Relaxed point defects in Y2Mo3O12 (Pbcn)

Each is one defect in a periodic cell, named by the atoms that it adds and removes. Nearby atoms may have rearranged, and its site needn't be the most stable one. Unless it was free, the lattice is the bulk crystal's, which may come from another functional.

W in place of one Y atom (Mo12O48WY7, charge +2, atomic moments summing to 0.9 μB), loosely relaxed in r2SCAN:
68
Lattice="0 10.0194 0 0 0 10.1281 13.9813 0 0" pbc="T T T"
O 10.771 3.119 0.203
W 1.588 2.498 0.307
Y 5.338 7.499 0.34
O 10.331 8.21 0.258
O 13.704 3.069 0.611
O 7.448 8.211 0.648
O 12.139 5.539 0.819
O 8.917 0.639 0.877
Mo 12.097 3.814 1.104
Mo 8.977 8.92 1.163
O 7.868 3.747 1.403
O 13.274 8.776 1.373
O 1.199 0.965 1.495
O 5.818 5.772 1.678
O 2.09 3.527 1.899
O 4.677 8.614 2.197
Mo 6.978 4.757 2.543
Mo 0.133 9.848 2.469
O 11.836 3.532 2.808
O 9.208 8.618 2.877
O 12.948 0.795 3.336
O 8.119 5.785 3.393
O 1.044 8.885 3.62
O 6.118 3.732 3.693
Mo 1.969 3.911 3.708
Mo 4.958 8.911 3.916
O 1.895 5.636 4.032
O 4.955 0.625 4.25
O 0.496 3.185 4.276
O 6.511 8.237 4.367
O 3.294 3.228 4.609
Y 12.332 2.486 4.791
Y 8.608 7.507 4.765
O 3.7 8.129 4.884
O 10.317 1.799 5.341
O 10.677 6.797 5.286
Y 5.347 2.521 5.381
Y 1.66 7.503 5.369
O 13.504 6.931 5.655
O 7.433 1.788 5.757
O 12.14 4.395 5.911
O 8.934 9.373 5.981
Mo 12.022 6.14 6.195
Mo 8.971 1.087 6.257
O 7.829 6.238 6.441
O 13.266 1.287 6.503
O 5.776 4.235 6.769
O 1.268 9.292 6.846
O 2.141 6.23 7.251
O 4.592 1.503 7.384
Mo 6.947 5.261 7.606
Mo 0.145 0.321 7.686
O 11.817 6.471 7.919
O 9.184 1.398 7.977
O 8.081 4.227 8.48
O 12.984 9.329 8.535
O 6.099 6.322 8.73
O 0.977 1.426 8.902
Mo 1.962 5.92 8.973
Mo 4.8 1.194 9.084
O 1.852 4.121 9.36
O 4.846 9.493 9.352
O 0.494 6.695 9.498
O 6.325 1.874 9.573
Y 8.592 2.514 9.838
O 3.293 6.644 9.841
Y 12.343 7.519 9.823
O 3.356 1.934 10.036

W in place of one Y atom (Mo12O48WY7, charge +3), loosely relaxed in HSE06:
68
Lattice="0 10.0194 0 0 0 10.1281 13.9813 0 0" pbc="T T T"
O 10.751 3.121 0.237
W 1.561 2.505 0.3
Y 5.398 7.49 0.337
O 10.368 8.209 0.31
O 13.683 3.046 0.507
O 7.49 8.21 0.561
O 12.145 5.507 0.775
O 8.922 0.612 0.85
Mo 12.096 3.804 1.066
Mo 8.979 8.913 1.145
O 1.182 0.991 1.426
O 7.889 3.74 1.432
O 13.264 8.795 1.395
O 5.857 5.755 1.644
O 2.025 3.442 1.896
O 4.77 8.602 2.217
Mo 6.98 4.743 2.538
Mo 0.138 9.851 2.453
O 11.945 3.515 2.761
O 9.109 8.608 2.85
O 13.003 0.788 3.348
O 8.074 5.769 3.418
O 1.052 8.905 3.574
O 6.095 3.721 3.65
Mo 1.974 3.866 3.73
Mo 4.956 8.895 3.935
O 1.898 5.562 4.072
O 4.959 0.59 4.282
O 0.557 3.135 4.355
O 6.463 8.215 4.456
O 3.312 3.197 4.564
Y 12.324 2.514 4.799
Y 8.578 7.501 4.78
O 3.648 8.119 4.827
O 10.659 6.813 5.327
O 10.362 1.797 5.389
Y 5.408 2.512 5.357
Y 1.639 7.503 5.357
O 13.477 6.963 5.554
O 7.486 1.797 5.676
O 12.162 4.447 5.857
O 8.939 9.404 5.951
Mo 8.981 1.096 6.242
Mo 12.036 6.174 6.159
O 13.248 1.301 6.543
O 7.841 6.234 6.475
O 5.81 4.233 6.737
O 1.207 9.32 6.831
O 2.04 6.253 7.308
O 4.678 1.514 7.438
Mo 6.936 5.265 7.604
Mo 0.135 0.35 7.692
O 11.922 6.509 7.879
O 9.099 1.405 7.955
O 8.022 4.231 8.51
O 13.028 9.363 8.566
O 6.059 6.315 8.696
O 0.992 1.478 8.906
Mo 1.947 5.936 9.008
Mo 4.797 1.207 9.124
O 1.822 4.106 9.432
O 4.826 9.53 9.394
O 0.538 6.715 9.592
O 6.28 1.875 9.668
Y 8.57 2.517 9.848
O 3.297 6.633 9.804
Y 12.323 7.515 9.817
O 3.306 1.959 10.06

W in place of one Y atom (Mo12O48WY7, charge +2, atomic moments summing to 1 μB), loosely relaxed in HSE06:
68
Lattice="0 10.0194 0 0 0 10.1281 13.9813 0 0" pbc="T T T"
O 10.745 3.107 0.247
W 1.567 2.499 0.302
Y 5.362 7.494 0.327
O 10.362 8.192 0.298
O 13.67 3.045 0.521
O 7.488 8.189 0.553
O 8.915 0.597 0.833
O 12.141 5.501 0.781
Mo 12.098 3.795 1.075
Mo 8.977 8.896 1.131
O 7.889 3.743 1.431
O 13.247 8.773 1.414
O 1.155 0.952 1.467
O 5.86 5.76 1.645
O 2 3.508 1.931
O 4.776 8.597 2.226
Mo 6.981 4.748 2.537
Mo 0.133 9.841 2.469
O 11.942 3.516 2.775
O 9.111 8.596 2.84
O 12.991 0.78 3.371
O 8.076 5.774 3.42
O 1.063 8.888 3.586
O 6.1 3.728 3.651
Mo 1.966 3.883 3.728
Mo 4.961 8.892 3.944
O 1.895 5.588 4.07
O 4.962 0.588 4.29
O 0.548 3.157 4.376
O 6.471 8.215 4.466
O 3.326 3.215 4.552
Y 12.357 2.494 4.804
Y 8.59 7.507 4.776
O 3.665 8.113 4.841
O 10.648 6.807 5.338
O 10.349 1.817 5.379
Y 5.373 2.521 5.359
Y 1.632 7.498 5.362
O 13.465 6.948 5.562
O 7.477 1.815 5.657
O 12.146 4.438 5.87
O 8.933 9.419 5.933
Mo 8.971 1.114 6.226
Mo 12.028 6.163 6.172
O 13.231 1.292 6.542
O 7.851 6.241 6.475
O 5.821 4.242 6.735
O 1.213 9.307 6.818
O 2.043 6.251 7.292
O 4.692 1.519 7.421
Mo 6.949 5.269 7.604
Mo 0.134 0.335 7.689
O 9.083 1.419 7.942
O 11.916 6.495 7.889
O 8.035 4.235 8.511
O 13.021 9.341 8.567
O 6.078 6.319 8.696
O 0.99 1.431 8.865
Mo 1.953 5.939 9.005
Mo 4.801 1.216 9.115
O 1.842 4.161 9.398
O 4.843 9.534 9.392
O 0.535 6.718 9.596
O 6.281 1.895 9.669
Y 8.576 2.513 9.85
O 3.32 6.657 9.792
Y 12.365 7.516 9.833
O 3.327 1.95 10.021

W in place of one Y atom (Mo12O48WY7, charge +1, atomic moments summing to 1.9 μB), loosely relaxed in HSE06:
68
Lattice="0 10.0194 0 0 0 10.1281 13.9813 0 0" pbc="T T T"
O 10.707 3.1 0.242
W 1.544 2.495 0.296
Y 5.333 7.523 0.315
O 10.358 8.174 0.282
O 13.61 3.039 0.522
O 7.492 8.165 0.558
O 8.913 0.582 0.814
O 12.127 5.497 0.787
Mo 12.072 3.781 1.077
Mo 8.982 8.881 1.119
O 7.881 3.753 1.44
O 13.222 8.74 1.433
O 1.13 0.886 1.487
O 5.856 5.776 1.65
O 2 3.495 1.955
O 4.775 8.594 2.244
Mo 6.971 4.761 2.542
Mo 0.129 9.813 2.48
O 11.928 3.501 2.787
O 9.129 8.593 2.833
O 12.994 0.758 3.408
O 8.073 5.786 3.425
O 1.082 8.864 3.598
O 6.095 3.744 3.663
Mo 1.971 3.888 3.726
O 1.909 5.603 4.044
Mo 4.967 8.895 3.96
O 4.972 0.592 4.303
O 0.547 3.181 4.395
O 6.484 8.221 4.472
O 3.339 3.226 4.556
Y 12.381 2.477 4.79
Y 8.603 7.517 4.767
O 3.686 8.113 4.868
O 10.647 6.805 5.331
O 10.342 1.837 5.374
Y 5.348 2.529 5.386
Y 1.633 7.493 5.359
O 7.477 1.837 5.638
O 13.464 6.928 5.564
O 12.13 4.427 5.876
O 8.933 9.435 5.917
Mo 8.965 1.133 6.213
Mo 12.024 6.152 6.173
O 13.204 1.284 6.545
O 7.87 6.271 6.483
O 5.837 4.275 6.725
O 1.205 9.301 6.808
O 2.048 6.246 7.257
O 4.704 1.542 7.414
Mo 6.963 5.291 7.605
Mo 0.122 0.323 7.688
O 9.069 1.434 7.931
O 11.903 6.486 7.887
O 8.046 4.252 8.509
O 13.01 9.323 8.571
O 6.095 6.339 8.698
O 0.965 1.419 8.848
Mo 1.97 5.933 8.981
Mo 4.811 1.235 9.124
O 1.875 4.191 9.352
O 4.875 9.536 9.399
O 0.536 6.708 9.578
O 6.297 1.923 9.69
O 3.34 6.657 9.783
Y 12.399 7.494 9.85
Y 8.556 2.514 9.853
O 3.385 1.936 10.003

W in place of one Y atom (Mo12O48WY7, atomic moments summing to 2.8 μB), relaxed in HSE06:
68
Lattice="0 10.0194 0 0 0 10.1281 13.9813 0 0" pbc="T T T"
W 1.53 2.484 0.283
O 10.68 3.099 0.25
Y 5.314 7.532 0.31
O 10.346 8.171 0.267
O 13.567 3.079 0.565
O 7.494 8.15 0.577
O 8.911 0.577 0.812
O 12.092 5.525 0.804
Mo 12.048 3.799 1.103
Mo 8.984 8.877 1.12
O 7.882 3.766 1.441
O 13.205 8.724 1.44
O 1.111 0.866 1.487
O 5.854 5.781 1.658
O 2.011 3.514 2.011
O 4.776 8.589 2.251
Mo 6.973 4.77 2.547
Mo 0.121 9.805 2.484
O 11.883 3.506 2.819
O 9.157 8.593 2.836
O 12.981 0.753 3.411
O 8.081 5.798 3.426
O 1.089 8.859 3.6
O 6.111 3.752 3.672
Mo 1.972 3.912 3.74
O 1.916 5.641 4.032
Mo 4.976 8.896 3.964
O 4.978 0.595 4.295
O 0.537 3.198 4.417
O 6.501 8.232 4.472
O 3.354 3.234 4.576
Y 12.41 2.474 4.782
Y 8.614 7.528 4.762
O 3.706 8.115 4.883
O 10.642 6.804 5.327
O 10.331 1.859 5.363
Y 5.316 2.533 5.398
Y 1.633 7.495 5.361
O 7.474 1.848 5.625
O 13.46 6.91 5.575
O 12.106 4.418 5.896
O 8.941 9.443 5.907
Mo 8.963 1.146 6.201
Mo 12.015 6.142 6.181
O 13.181 1.268 6.525
O 7.879 6.291 6.484
O 5.847 4.297 6.716
O 1.205 9.267 6.779
O 2.057 6.238 7.246
O 4.723 1.551 7.391
Mo 6.975 5.301 7.603
Mo 0.108 0.292 7.666
O 9.073 1.448 7.919
O 11.88 6.477 7.892
O 8.065 4.265 8.5
O 12.998 9.284 8.566
O 6.11 6.345 8.703
O 0.955 1.362 8.794
Mo 1.971 5.93 8.976
Mo 4.837 1.219 9.11
O 1.866 4.199 9.341
O 4.909 9.506 9.39
O 0.53 6.701 9.572
O 6.331 1.927 9.681
O 3.35 6.647 9.789
Y 8.556 2.515 9.851
Y 12.415 7.492 9.855
O 3.441 1.894 9.971

W in place of one Y atom (Mo12O48WY7, charge -1, atomic moments summing to 1.9 μB), loosely relaxed in HSE06:
68
Lattice="0 10.0194 0 0 0 10.1281 13.9813 0 0" pbc="T T T"
O 10.67 3.085 0.225
W 1.525 2.485 0.279
Y 5.277 7.544 0.299
O 10.337 8.156 0.258
O 13.576 3.073 0.566
O 7.49 8.132 0.585
O 8.904 0.564 0.798
O 12.115 5.52 0.798
Mo 12.047 3.781 1.099
Mo 8.983 8.863 1.112
O 7.88 3.772 1.441
O 13.197 8.72 1.442
O 1.086 0.874 1.49
O 5.854 5.786 1.666
O 2.004 3.491 2.016
O 4.763 8.585 2.263
Mo 6.972 4.775 2.55
Mo 0.127 9.795 2.491
O 11.906 3.503 2.834
O 9.168 8.591 2.834
O 12.999 0.751 3.449
O 8.085 5.799 3.429
O 1.11 8.848 3.614
O 6.113 3.755 3.675
Mo 1.976 3.923 3.734
O 1.936 5.659 3.998
Mo 4.978 8.897 3.972
O 4.992 0.599 4.293
O 0.54 3.235 4.436
O 6.508 8.229 4.467
O 3.363 3.239 4.571
Y 12.425 2.471 4.769
Y 8.624 7.533 4.753
O 3.722 8.122 4.909
O 10.64 6.806 5.309
O 10.325 1.865 5.36
Y 5.299 2.535 5.41
Y 1.631 7.491 5.37
O 7.472 1.862 5.622
O 13.458 6.893 5.576
O 12.082 4.414 5.907
O 8.935 9.448 5.898
Mo 8.959 1.153 6.195
Mo 12.006 6.138 6.18
O 13.175 1.285 6.538
O 7.885 6.306 6.484
O 5.85 4.313 6.709
O 1.196 9.269 6.775
O 2.046 6.212 7.206
O 4.719 1.56 7.376
Mo 6.98 5.31 7.601
Mo 0.099 0.292 7.672
O 9.067 1.449 7.913
O 11.853 6.484 7.883
O 8.069 4.269 8.492
O 12.984 9.283 8.564
O 6.118 6.349 8.704
O 0.949 1.354 8.809
Mo 1.985 5.922 8.958
Mo 4.841 1.231 9.109
O 1.846 4.193 9.367
O 4.919 9.504 9.396
O 0.522 6.704 9.551
O 6.334 1.949 9.698
O 3.36 6.642 9.822
Y 8.564 2.515 9.854
Y 12.454 7.464 9.872
O 3.433 1.884 9.957

W in place of one Y atom (Mo12O48WY7, charge -2, atomic moments summing to 1 μB), loosely relaxed in HSE06:
68
Lattice="0 10.0194 0 0 0 10.1281 13.9813 0 0" pbc="T T T"
O 10.674 3.072 0.227
O 10.337 8.13 0.244
W 1.535 2.472 0.274
Y 5.24 7.546 0.298
O 13.547 3.072 0.591
O 7.505 8.124 0.625
O 8.94 0.552 0.792
O 12.057 5.511 0.8
Mo 12.021 3.782 1.103
Mo 9.004 8.852 1.118
O 7.901 3.768 1.438
O 1.086 0.848 1.497
O 13.178 8.703 1.461
O 5.871 5.774 1.692
O 2.006 3.478 2.024
O 4.751 8.563 2.309
Mo 0.112 9.786 2.498
Mo 6.994 4.765 2.559
O 11.828 3.494 2.832
O 9.216 8.597 2.845
O 12.97 0.753 3.431
O 8.11 5.798 3.444
O 1.092 8.856 3.619
O 6.142 3.744 3.684
Mo 1.977 3.936 3.734
O 1.934 5.675 3.982
Mo 4.977 8.912 4.001
O 4.982 0.618 4.288
O 0.527 3.244 4.429
O 6.523 8.264 4.494
O 3.363 3.268 4.583
Y 8.626 7.545 4.74
Y 12.425 2.482 4.758
O 3.726 8.146 4.956
O 10.325 1.883 5.308
O 10.644 6.803 5.283
Y 1.649 7.474 5.417
Y 5.287 2.543 5.467
O 13.45 6.898 5.581
O 7.478 1.857 5.656
O 12.075 4.409 5.901
O 8.973 9.454 5.893
Mo 8.987 1.161 6.187
Mo 11.997 6.137 6.173
O 13.14 1.302 6.521
O 7.937 6.363 6.507
O 5.899 4.378 6.675
O 1.159 9.284 6.771
O 2.064 6.272 7.171
O 4.68 1.669 7.345
Mo 7.026 5.339 7.601
Mo 0.053 0.3 7.664
O 9.172 1.458 7.895
O 11.804 6.477 7.872
O 8.12 4.278 8.467
O 12.914 9.296 8.543
O 6.168 6.355 8.721
O 0.885 1.354 8.81
Mo 1.993 5.903 8.949
Mo 4.828 1.207 9.095
O 1.844 4.139 9.385
O 0.463 6.705 9.476
O 4.914 9.462 9.479
O 6.446 1.875 9.569
Y 8.499 2.482 9.828
Y 12.483 7.457 9.841
O 3.407 6.557 9.858
O 3.371 1.845 9.97

W in place of one Y atom (Mo12O48WY7, charge -3), relaxed in HSE06:
68
Lattice="0 10.0194 0 0 0 10.1281 13.9813 0 0" pbc="T T T"
O 10.649 3.055 0.223
O 10.314 8.147 0.235
W 1.528 2.469 0.292
Y 5.236 7.565 0.294
O 13.596 3.078 0.583
O 7.482 8.123 0.62
O 8.893 0.556 0.792
O 12.103 5.514 0.789
Mo 12.046 3.766 1.1
Mo 8.984 8.858 1.113
O 1.07 0.887 1.475
O 7.894 3.808 1.451
O 13.187 8.708 1.452
O 5.845 5.797 1.684
O 1.988 3.444 2.02
O 4.756 8.578 2.291
Mo 0.147 9.789 2.507
Mo 6.976 4.796 2.563
O 11.881 3.466 2.839
O 9.203 8.602 2.839
O 8.089 5.832 3.44
O 13.011 0.748 3.477
O 1.163 8.827 3.619
O 6.138 3.771 3.693
Mo 1.979 3.943 3.727
O 1.957 5.704 3.974
Mo 4.989 8.903 3.994
O 4.987 0.605 4.306
O 0.521 3.256 4.439
O 6.542 8.265 4.473
O 3.393 3.246 4.573
Y 12.473 2.454 4.779
Y 8.651 7.558 4.752
O 3.772 8.111 4.959
O 10.305 1.899 5.345
O 10.646 6.819 5.296
Y 5.251 2.552 5.448
Y 1.643 7.487 5.379
O 7.461 1.867 5.613
O 13.465 6.867 5.598
O 12.053 4.412 5.928
O 8.951 9.464 5.899
Mo 8.955 1.177 6.187
Mo 12 6.135 6.191
O 7.916 6.354 6.494
O 13.146 1.312 6.563
O 5.88 4.367 6.695
O 1.216 9.262 6.772
O 2.072 6.19 7.191
O 4.723 1.645 7.383
Mo 7.006 5.346 7.603
Mo 0.097 0.288 7.687
O 9.064 1.48 7.904
O 11.825 6.486 7.888
O 8.096 4.3 8.487
O 12.985 9.254 8.605
O 6.146 6.38 8.71
O 0.911 1.355 8.85
Mo 1.982 5.886 8.958
Mo 4.831 1.248 9.138
O 1.848 4.163 9.406
O 4.9 9.496 9.448
O 0.507 6.657 9.555
O 6.362 1.984 9.722
O 3.396 6.605 9.807
Y 8.545 2.523 9.86
Y 12.487 7.477 9.894
O 3.378 1.883 9.963

V in place of one Y atom (Mo12O48VY7, charge +2), relaxed in r2SCAN:
68
Lattice="0 10.0194 0 0 0 10.1281 13.9813 0 0" pbc="T T T"
O 10.772 3.094 0.195
V 1.581 2.5 0.301
Y 5.325 7.506 0.342
O 10.343 8.199 0.266
O 13.706 3.035 0.572
O 7.443 8.19 0.629
O 12.164 5.511 0.792
O 8.902 0.621 0.854
Mo 12.126 3.779 1.077
Mo 8.969 8.905 1.15
O 7.863 3.75 1.413
O 13.336 8.792 1.364
O 1.222 1.024 1.466
O 5.813 5.78 1.678
O 2.059 3.496 1.832
O 4.67 8.606 2.217
Mo 0.189 9.883 2.448
Mo 6.971 4.763 2.548
O 11.883 3.495 2.789
O 9.188 8.616 2.867
O 12.991 0.789 3.341
O 8.113 5.79 3.398
Mo 1.967 3.912 3.638
O 1.111 8.938 3.607
O 6.111 3.74 3.701
Mo 4.955 8.899 3.936
O 1.889 5.635 3.979
O 4.945 0.61 4.287
O 0.516 3.181 4.254
O 6.51 8.232 4.377
O 3.306 3.227 4.517
Y 12.355 2.486 4.789
Y 8.608 7.51 4.768
O 3.707 8.103 4.911
O 10.677 6.8 5.295
O 10.333 1.811 5.351
Y 5.333 2.529 5.387
Y 1.661 7.509 5.373
O 13.508 6.952 5.623
O 7.432 1.81 5.728
O 12.165 4.408 5.899
O 8.927 9.392 5.96
Mo 8.965 1.106 6.243
Mo 12.038 6.151 6.187
O 7.832 6.242 6.448
O 13.308 1.313 6.539
O 5.76 4.254 6.761
O 1.288 9.299 6.882
O 2.098 6.169 7.254
O 4.553 1.558 7.438
Mo 6.932 5.272 7.607
Mo 0.174 0.343 7.728
O 11.856 6.492 7.912
O 9.154 1.409 7.967
O 8.048 4.229 8.492
O 13.014 9.337 8.561
O 6.083 6.345 8.722
O 0.993 1.442 8.956
Mo 1.946 5.839 8.975
Mo 4.74 1.236 9.141
O 1.796 4.03 9.37
O 4.785 9.53 9.402
O 0.505 6.649 9.51
O 6.27 1.906 9.632
Y 8.587 2.518 9.846
O 3.292 6.549 9.826
Y 12.359 7.509 9.843
O 3.292 1.97 10.095

V in place of one Y atom (Mo12O48VY7, atomic moments summing to 1.9 μB), loosely relaxed in r2SCAN:
68
Lattice="0 10.0194 0 0 0 10.1281 13.9813 0 0" pbc="T T T"
O 10.704 3.1 0.2
O 10.327 8.188 0.229
V 1.539 2.486 0.301
Y 5.275 7.539 0.32
O 13.604 3.06 0.599
O 7.449 8.168 0.646
O 8.899 0.607 0.833
O 12.104 5.534 0.817
Mo 12.067 3.79 1.096
Mo 8.978 8.891 1.135
O 7.855 3.765 1.422
O 13.28 8.732 1.396
O 1.18 0.91 1.537
O 5.816 5.802 1.691
O 2.085 3.544 1.938
O 4.672 8.6 2.236
Mo 0.159 9.828 2.481
Mo 6.965 4.781 2.557
O 11.826 3.494 2.818
O 9.226 8.614 2.856
O 12.962 0.753 3.391
O 8.12 5.806 3.404
O 1.104 8.873 3.635
O 6.117 3.766 3.719
Mo 1.972 3.934 3.675
Mo 4.965 8.907 3.949
O 1.909 5.678 3.979
O 4.965 0.62 4.282
O 0.496 3.221 4.301
O 6.531 8.245 4.38
O 3.321 3.239 4.575
Y 12.4 2.463 4.768
Y 8.634 7.528 4.751
O 3.74 8.114 4.942
O 10.314 1.841 5.329
O 10.672 6.797 5.285
Y 5.281 2.539 5.42
Y 1.661 7.491 5.378
O 7.43 1.835 5.703
O 13.502 6.895 5.652
O 12.107 4.382 5.92
O 8.929 9.414 5.936
Mo 8.96 1.133 6.222
Mo 12.017 6.122 6.201
O 13.263 1.285 6.512
O 7.862 6.289 6.454
O 5.797 4.299 6.744
O 1.281 9.256 6.841
O 2.134 6.184 7.213
O 4.604 1.563 7.388
Mo 6.965 5.303 7.606
Mo 0.152 0.3 7.694
O 9.15 1.434 7.947
O 11.807 6.457 7.919
O 8.089 4.26 8.48
O 12.989 9.281 8.54
O 6.119 6.363 8.728
O 0.973 1.36 8.868
Mo 1.967 5.866 8.951
Mo 4.79 1.231 9.117
O 1.844 4.128 9.302
O 4.864 9.499 9.383
O 0.495 6.661 9.485
O 6.33 1.933 9.622
Y 8.558 2.519 9.843
O 3.321 6.592 9.826
Y 12.408 7.493 9.85
O 3.436 1.922 10.032

V in place of one Y atom (Mo12O48VY7, charge -2, atomic moments summing to 3.6 μB), relaxed in r2SCAN:
68
Lattice="0 10.0194 0 0 0 10.1281 13.9813 0 0" pbc="T T T"
O 10.694 3.109 0.184
O 10.328 8.192 0.221
V 1.546 2.479 0.301
Y 5.281 7.537 0.321
O 13.563 3.086 0.601
O 7.434 8.201 0.658
O 8.894 0.636 0.835
O 12.091 5.555 0.834
Mo 12.043 3.803 1.107
Mo 8.981 8.911 1.137
O 7.885 3.773 1.41
O 13.24 8.683 1.421
O 1.137 0.858 1.552
O 5.821 5.809 1.69
O 2.072 3.572 2.01
O 4.664 8.584 2.238
Mo 0.132 9.789 2.497
Mo 6.979 4.78 2.551
O 11.807 3.489 2.835
O 9.242 8.62 2.865
O 12.936 0.722 3.415
O 8.142 5.809 3.403
O 1.102 8.842 3.644
O 6.121 3.754 3.709
Mo 1.964 3.954 3.723
O 1.913 5.71 3.997
Mo 4.968 8.911 3.951
O 4.975 0.632 4.278
O 0.475 3.243 4.352
O 6.55 8.257 4.365
O 3.323 3.258 4.63
Y 8.643 7.526 4.741
Y 12.403 2.455 4.765
O 3.751 8.105 4.957
O 10.322 1.82 5.31
O 10.68 6.797 5.27
Y 5.285 2.551 5.415
Y 1.668 7.492 5.388
O 7.429 1.823 5.707
O 13.511 6.867 5.667
O 12.077 4.36 5.927
O 8.932 9.401 5.939
Mo 8.967 1.125 6.219
Mo 12.011 6.106 6.205
O 13.227 1.276 6.497
O 7.881 6.32 6.455
O 5.802 4.308 6.731
O 1.282 9.246 6.812
O 2.146 6.198 7.201
O 4.629 1.548 7.346
Mo 6.975 5.316 7.599
Mo 0.13 0.276 7.672
O 9.169 1.436 7.945
O 11.787 6.443 7.926
O 8.107 4.255 8.463
O 12.964 9.257 8.536
O 6.124 6.378 8.73
O 0.948 1.317 8.822
Mo 1.969 5.9 8.949
Mo 4.824 1.216 9.083
O 1.864 4.182 9.295
O 4.901 9.479 9.364
O 0.477 6.679 9.481
O 6.362 1.933 9.603
Y 8.562 2.53 9.832
O 3.323 6.63 9.837
Y 12.393 7.492 9.844
O 3.481 1.899 9.986

V in place of one Y atom (Mo12O48VY7, charge -1, atomic moments summing to 2.7 μB), loosely relaxed in r2SCAN:
68
Lattice="0 10.0194 0 0 0 10.1281 13.9813 0 0" pbc="T T T"
O 10.678 3.104 0.196
O 10.315 8.196 0.212
V 1.543 2.48 0.298
Y 5.26 7.546 0.315
O 13.556 3.085 0.597
O 7.454 8.162 0.661
O 8.89 0.61 0.831
O 12.083 5.553 0.828
Mo 12.04 3.802 1.108
Mo 8.982 8.896 1.134
O 7.869 3.775 1.422
O 13.246 8.679 1.421
O 1.136 0.861 1.557
O 5.828 5.805 1.69
O 2.068 3.583 2.008
O 4.673 8.594 2.241
Mo 0.135 9.79 2.499
Mo 6.977 4.787 2.555
O 11.81 3.492 2.838
O 9.251 8.624 2.858
O 12.929 0.719 3.413
O 8.133 5.817 3.401
O 1.108 8.848 3.649
O 6.137 3.774 3.72
Mo 1.961 3.958 3.719
O 1.911 5.712 4
Mo 4.972 8.91 3.952
O 4.968 0.624 4.274
O 0.476 3.241 4.348
O 6.548 8.255 4.374
O 3.331 3.261 4.617
Y 8.652 7.536 4.741
Y 12.415 2.444 4.758
O 3.764 8.113 4.955
O 10.296 1.844 5.311
O 10.671 6.791 5.28
Y 5.26 2.546 5.421
Y 1.659 7.496 5.386
O 7.426 1.827 5.685
O 13.5 6.855 5.666
O 12.08 4.363 5.933
O 8.932 9.411 5.935
Mo 8.955 1.134 6.212
Mo 12.007 6.101 6.209
O 13.213 1.266 6.497
O 7.876 6.311 6.451
O 5.819 4.316 6.734
O 1.274 9.24 6.812
O 2.145 6.193 7.191
O 4.65 1.561 7.356
Mo 6.981 5.319 7.6
Mo 0.12 0.269 7.671
O 9.143 1.439 7.937
O 11.781 6.429 7.924
O 8.108 4.278 8.471
O 12.954 9.246 8.532
O 6.14 6.375 8.727
O 0.941 1.307 8.82
Mo 1.976 5.894 8.939
Mo 4.836 1.227 9.095
O 1.872 4.18 9.286
O 4.922 9.489 9.378
O 0.484 6.668 9.475
O 6.368 1.955 9.623
Y 8.572 2.529 9.837
O 3.341 6.624 9.823
Y 12.422 7.486 9.852
O 3.489 1.901 9.988

V in place of one Y atom (Mo12O48VY7, charge +1, atomic moments summing to 0.9 μB), loosely relaxed in r2SCAN:
68
Lattice="0 10.0194 0 0 0 10.1281 13.9813 0 0" pbc="T T T"
O 10.757 3.09 0.199
O 10.334 8.189 0.248
V 1.577 2.492 0.31
Y 5.293 7.513 0.331
O 13.688 3.04 0.579
O 7.444 8.175 0.631
O 8.895 0.611 0.839
O 12.148 5.51 0.799
Mo 12.119 3.776 1.082
Mo 8.971 8.894 1.139
O 7.864 3.753 1.412
O 13.307 8.768 1.384
O 1.204 0.974 1.52
O 5.817 5.784 1.678
O 2.056 3.552 1.883
O 4.68 8.602 2.224
Mo 6.973 4.768 2.547
Mo 0.176 9.86 2.47
O 11.873 3.494 2.797
O 9.201 8.61 2.859
O 12.972 0.773 3.366
O 8.116 5.799 3.395
O 1.107 8.906 3.624
O 6.123 3.749 3.705
Mo 1.965 3.928 3.654
Mo 4.959 8.9 3.944
O 1.892 5.661 3.987
O 4.948 0.612 4.29
O 0.509 3.197 4.279
O 6.519 8.238 4.388
O 3.322 3.242 4.531
Y 12.386 2.468 4.788
Y 8.621 7.517 4.76
O 3.723 8.101 4.92
O 10.318 1.831 5.337
O 10.666 6.794 5.305
Y 5.301 2.536 5.393
Y 1.655 7.497 5.379
O 13.496 6.93 5.636
O 7.424 1.819 5.711
O 12.138 4.393 5.91
O 8.926 9.405 5.943
Mo 8.959 1.121 6.227
Mo 12.027 6.135 6.2
O 7.844 6.251 6.445
O 13.28 1.296 6.525
O 5.777 4.263 6.759
O 1.287 9.28 6.859
O 2.109 6.182 7.235
O 4.573 1.558 7.42
Mo 6.949 5.279 7.607
Mo 0.164 0.321 7.713
O 11.839 6.467 7.924
O 9.145 1.422 7.954
O 8.07 4.238 8.488
O 12.999 9.31 8.554
O 6.106 6.351 8.723
O 0.984 1.395 8.902
Mo 1.957 5.859 8.968
Mo 4.747 1.242 9.131
O 1.821 4.097 9.329
O 4.812 9.531 9.399
O 0.501 6.661 9.508
O 6.279 1.924 9.628
Y 8.587 2.516 9.844
O 3.315 6.585 9.818
Y 12.395 7.511 9.848
O 3.322 1.96 10.066
